Relaxed structures: P63/mmc AgCoO2(0001) on P63/mmc InGaO3(0001)

8 cells of AgCoO2(0001) on 6 of InGaO3(0001), with [1-210] along [01-10]; the film is strained by +0.8% and +0.8% in the plane and +0.0% along its normal. The learned potential PET-MAD placed the film on the substrate, for up to three pairs of terminations. DFT then relaxed up to 6 Å on each side of the interface, with the rest of the substrate held and the rest of the film rigid, and the same atoms of each slab alone.

The interface (32 Ag, 32 Co, 18 Ga, 18 In and 118 O atoms), relaxed in r2SCAN+rVV10:
218
Lattice="-4.9823 -2.8765 0 4.9823 -8.6296 0 0 0 60.48" pbc="T T F"
O 1.264 -8.862 7.857
O -0.396 -5.986 7.857
O -2.057 -3.109 7.857
Ga 0.373 -7.459 8.557
Ga -1.288 -4.582 8.557
Ga -2.949 -1.706 8.557
O 0.043 -7.645 10.339
O -1.617 -4.769 10.339
O -3.278 -1.892 10.339
O 3.28 -7.694 10.421
O 1.619 -4.818 10.421
O -0.042 -1.941 10.421
In 3.279 -5.777 11.377
In 1.618 -2.9 11.377
In -0.042 -0.024 11.377
In 1.691 -8.611 11.533
In 0.03 -5.734 11.533
In -1.631 -2.858 11.533
O 0.01 -9.581 12.464
O 3.31 -9.593 12.54
O -1.651 -6.705 12.464
O 1.65 -6.716 12.54
O -3.312 -3.828 12.464
O -0.011 -3.84 12.54
Ga 0 -9.588 14.458
O 1.661 -8.629 14.458
Ga -1.661 -6.712 14.458
Ga 1.661 -6.712 14.458
O 0 -5.753 14.458
O 3.321 -5.753 14.458
Ga -3.322 -3.835 14.458
Ga 0 -3.835 14.458
O -1.661 -2.876 14.458
O 1.661 -2.876 14.458
Ga -1.661 -0.959 14.458
O 0 0 14.458
O 0 -9.588 16.413
O -1.661 -6.712 16.413
O 1.661 -6.712 16.413
O -3.322 -3.835 16.413
O 0 -3.835 16.413
O -1.661 -0.959 16.413
In 1.661 -8.629 17.465
In 0 -5.753 17.465
In 3.321 -5.753 17.465
In -1.661 -2.876 17.465
In 1.661 -2.876 17.465
In 0 0 17.465
O 0 -7.671 18.516
O 3.322 -7.671 18.516
O -1.661 -4.794 18.516
O 1.661 -4.794 18.516
O -3.321 -1.918 18.516
O 0 -1.918 18.516
O 1.661 -8.629 20.471
Ga 0 -7.671 20.471
Ga 3.322 -7.671 20.471
O 0 -5.753 20.471
O 3.321 -5.753 20.471
Ga -1.661 -4.794 20.471
Ga 1.661 -4.794 20.471
O -1.661 -2.876 20.471
O 1.661 -2.876 20.471
Ga -3.321 -1.918 20.471
Ga 0 -1.918 20.471
O 0 0 20.471
O 3.277 -7.682 22.392
O -1.725 -4.83 22.432
O 1.651 -4.848 22.437
O -0.02 -1.941 22.362
O 1.718 -10.484 22.458
O 0.072 -7.612 22.515
In -0.008 -11.488 23.236
In -1.653 -8.588 23.364
In -1.669 -2.937 23.526
In 1.596 -2.895 23.475
In -0.051 -5.73 23.566
In 1.714 -8.671 23.66
O -0.085 -9.589 24.518
O -0.018 -3.867 24.47
O -3.509 -3.798 24.516
O -1.376 -1.107 24.614
O -1.742 -6.645 24.658
O 2.104 -6.919 24.768
Ga 0.177 -1.265 25.889
Ga 3.634 -6.954 25.97
Ga -2.12 -6.483 26.591
O 4.473 -8.4 26.747
O 1.108 -2.617 26.72
O -1.753 -8.345 26.939
Ag 0.557 -2.721 28.746
Ag -0.823 -8.386 28.844
Ag 4.779 -8.398 28.782
Ag -1.215 -5.558 28.787
O -2.42 -6.957 30.744
O 2.572 -6.971 30.747
O 0.028 -5.536 30.714
O -2.418 -4.119 30.744
O 0.055 -11.286 30.782
O 2.565 -9.852 30.765
O 0.033 -8.412 30.752
O 0.062 -2.669 30.752
Co 1.741 -8.409 31.639
Co 1.72 -5.539 31.634
Co -0.785 -9.845 31.696
Co -0.776 -6.969 31.681
Co -3.249 -5.539 31.677
Co -0.776 -4.109 31.671
Co -3.239 -2.657 31.66
Co -0.784 -1.226 31.68
O 0.902 -9.846 32.621
O -1.62 -8.408 32.624
O 3.374 -8.418 32.626
O 0.895 -6.969 32.61
O -1.596 -5.535 32.625
O -4.086 -4.098 32.626
O 0.89 -4.108 32.618
O -1.597 -2.666 32.621
Ag 0.888 -9.851 34.717
Ag -1.603 -8.412 34.717
Ag 3.379 -8.412 34.717
Ag 0.888 -6.974 34.717
Ag -1.603 -5.536 34.717
Ag -4.094 -4.098 34.717
Ag 0.888 -4.098 34.717
Ag -1.603 -2.659 34.717
O 0.887 -9.851 36.823
O -1.604 -8.412 36.823
O 3.378 -8.412 36.823
O 0.887 -6.974 36.823
O -1.604 -5.536 36.823
O -4.095 -4.098 36.823
O 0.887 -4.098 36.823
O -1.604 -2.659 36.823
Co -0.775 -9.851 37.777
Co 1.716 -8.413 37.777
Co -0.775 -6.974 37.777
Co -3.266 -5.536 37.777
Co 1.716 -5.536 37.777
Co -0.775 -4.098 37.777
Co -3.266 -2.66 37.777
Co -0.775 -1.221 37.777
O 0.054 -11.29 38.731
O 2.545 -9.852 38.731
O 0.054 -8.414 38.731
O -2.437 -6.975 38.731
O 2.545 -6.975 38.731
O 0.054 -5.537 38.731
O -2.437 -4.099 38.731
O 0.054 -2.66 38.731
Ag 0.055 -11.287 40.837
Ag 2.546 -9.849 40.837
Ag 0.055 -8.411 40.837
Ag -2.436 -6.972 40.837
Ag 2.546 -6.972 40.837
Ag 0.055 -5.534 40.837
Ag -2.436 -4.096 40.837
Ag 0.055 -2.658 40.837
O 0.056 -11.288 42.942
O 2.547 -9.85 42.942
O 0.056 -8.411 42.942
O -2.436 -6.973 42.942
O 2.547 -6.973 42.942
O 0.056 -5.535 42.942
O -2.436 -4.096 42.942
O 0.056 -2.658 42.942
Co -0.774 -9.849 43.897
Co 1.717 -8.411 43.897
Co -0.774 -6.973 43.897
Co -3.265 -5.535 43.897
Co 1.717 -5.535 43.897
Co -0.774 -4.096 43.897
Co -3.265 -2.658 43.897
Co -0.774 -1.22 43.897
O 0.887 -9.849 44.851
O -1.604 -8.411 44.851
O 3.379 -8.411 44.851
O 0.887 -6.973 44.851
O -1.604 -5.534 44.851
O -4.095 -4.096 44.851
O 0.887 -4.096 44.851
O -1.604 -2.658 44.851
Ag 0.888 -9.851 46.957
Ag -1.603 -8.412 46.957
Ag 3.379 -8.412 46.957
Ag 0.888 -6.974 46.957
Ag -1.603 -5.536 46.957
Ag -4.094 -4.098 46.957
Ag 0.888 -4.098 46.957
Ag -1.603 -2.659 46.957
O 0.87 -9.851 49.047
O 0.87 -6.974 49.047
O -4.113 -4.098 49.047
O 0.87 -4.097 49.047
O -1.589 -8.413 49.064
O 3.393 -8.413 49.064
O -1.589 -5.536 49.064
O -1.589 -2.66 49.064
Co -0.78 -9.852 50.018
Co 1.717 -8.412 49.964
Co -0.78 -6.975 50.018
Co -3.265 -5.536 49.964
Co 1.717 -5.536 49.964
Co -0.78 -4.098 50.018
Co -3.265 -2.659 49.964
Co -0.78 -1.222 50.018
O 2.515 -9.851 50.912
O -2.467 -6.975 50.912
O 2.515 -6.975 50.912
O -2.467 -4.098 50.912
O 0.084 -11.291 50.952
O 0.084 -8.414 50.952
O 0.084 -5.538 50.952
O 0.084 -2.661 50.952
Ag 1.039 -9.862 52.626
Ag 1.039 -6.985 52.626
Ag -3.943 -4.109 52.626
Ag 1.039 -4.109 52.626

The strained slab of P63/mmc AgCoO2(0001) alone (32 Ag, 32 Co and 64 O atoms), relaxed in r2SCAN+rVV10:
128
Lattice="-4.9823 -2.8765 0 4.9823 -8.6296 0 0 0 38.4" pbc="T T F"
Ag -1.618 -8.421 7.438
Ag -1.617 -5.566 7.367
Ag -4.082 -4.13 7.447
Ag 0.888 -4.108 7.365
O 0.061 -11.315 9.157
O 2.544 -9.862 9.205
O 0.009 -8.405 9.167
O 2.551 -6.939 9.166
O 0.037 -5.517 9.182
O -2.449 -4.122 9.213
O 0.069 -2.669 9.213
O -2.449 -6.967 9.256
Co -0.782 -9.854 10.099
Co 1.713 -8.421 10.071
Co -0.769 -6.987 10.145
Co 1.711 -5.556 10.146
Co -0.785 -4.097 10.147
Co -3.276 -2.64 10.115
Co -0.8 -1.211 10.115
Co -3.279 -5.53 10.182
O 0.879 -9.844 11.057
O -1.605 -8.427 11.086
O 3.362 -8.411 11.057
O 0.885 -6.989 11.07
O -1.603 -5.53 11.102
O -4.112 -4.086 11.091
O 0.866 -4.105 11.102
O -1.616 -2.656 11.081
Ag 0.88 -9.851 13.181
Ag -1.612 -8.412 13.181
Ag 3.371 -8.412 13.181
Ag 0.88 -6.974 13.181
Ag -1.612 -5.536 13.181
Ag -4.103 -4.098 13.181
Ag 0.88 -4.098 13.181
Ag -1.612 -2.659 13.181
O 0.879 -9.851 15.287
O -1.612 -8.412 15.287
O 3.37 -8.412 15.287
O 0.879 -6.974 15.287
O -1.612 -5.536 15.287
O -4.104 -4.098 15.287
O 0.879 -4.098 15.287
O -1.612 -2.659 15.287
Co -0.784 -9.851 16.241
Co 1.708 -8.413 16.241
Co -0.784 -6.974 16.241
Co -3.275 -5.536 16.241
Co 1.708 -5.536 16.241
Co -0.784 -4.098 16.241
Co -3.275 -2.66 16.241
Co -0.784 -1.221 16.241
O 0.046 -11.29 17.195
O 2.537 -9.852 17.195
O 0.046 -8.414 17.195
O -2.446 -6.975 17.195
O 2.537 -6.975 17.195
O 0.046 -5.537 17.195
O -2.446 -4.099 17.195
O 0.046 -2.66 17.195
Ag 0.047 -11.287 19.3
Ag 2.538 -9.849 19.3
Ag 0.046 -8.411 19.3
Ag -2.445 -6.972 19.3
Ag 2.538 -6.972 19.3
Ag 0.047 -5.534 19.3
Ag -2.445 -4.096 19.3
Ag 0.046 -2.658 19.3
O 0.047 -11.288 21.406
O 2.538 -9.849 21.406
O 0.047 -8.411 21.406
O -2.444 -6.973 21.406
O 2.538 -6.973 21.406
O 0.047 -5.535 21.406
O -2.444 -4.096 21.406
O 0.047 -2.658 21.406
Co -0.782 -9.85 22.36
Co 1.709 -8.411 22.36
Co -0.782 -6.973 22.36
Co -3.274 -5.535 22.36
Co 1.709 -5.535 22.36
Co -0.782 -4.096 22.36
Co -3.274 -2.658 22.36
Co -0.782 -1.22 22.36
O 0.879 -9.849 23.315
O -1.612 -8.411 23.315
O 3.37 -8.411 23.315
O 0.879 -6.973 23.315
O -1.612 -5.534 23.315
O -4.103 -4.096 23.315
O 0.879 -4.096 23.315
O -1.612 -2.658 23.315
Ag 0.88 -9.851 25.421
Ag -1.612 -8.412 25.421
Ag 3.371 -8.412 25.421
Ag 0.88 -6.974 25.421
Ag -1.612 -5.536 25.421
Ag -4.103 -4.098 25.421
Ag 0.88 -4.098 25.421
Ag -1.612 -2.659 25.421
O 0.861 -9.851 27.511
O -1.598 -8.413 27.528
O 3.384 -8.413 27.528
O 0.861 -6.974 27.511
O -1.598 -5.536 27.528
O -4.121 -4.098 27.511
O 0.861 -4.097 27.511
O -1.598 -2.66 27.528
Co 1.709 -8.412 28.427
Co -3.273 -5.536 28.427
Co 1.709 -5.536 28.427
Co -3.273 -2.659 28.427
Co -0.788 -9.852 28.482
Co -0.788 -6.975 28.482
Co -0.788 -4.098 28.482
Co -0.788 -1.222 28.482
O 0.076 -11.291 29.416
O 2.507 -9.851 29.376
O 0.076 -8.414 29.416
O -2.476 -6.975 29.376
O 2.507 -6.975 29.376
O 0.076 -5.538 29.416
O -2.476 -4.098 29.376
O 0.076 -2.661 29.416
Ag 1.031 -9.862 31.09
Ag 1.031 -6.985 31.09
Ag -3.952 -4.109 31.09
Ag 1.031 -4.109 31.09
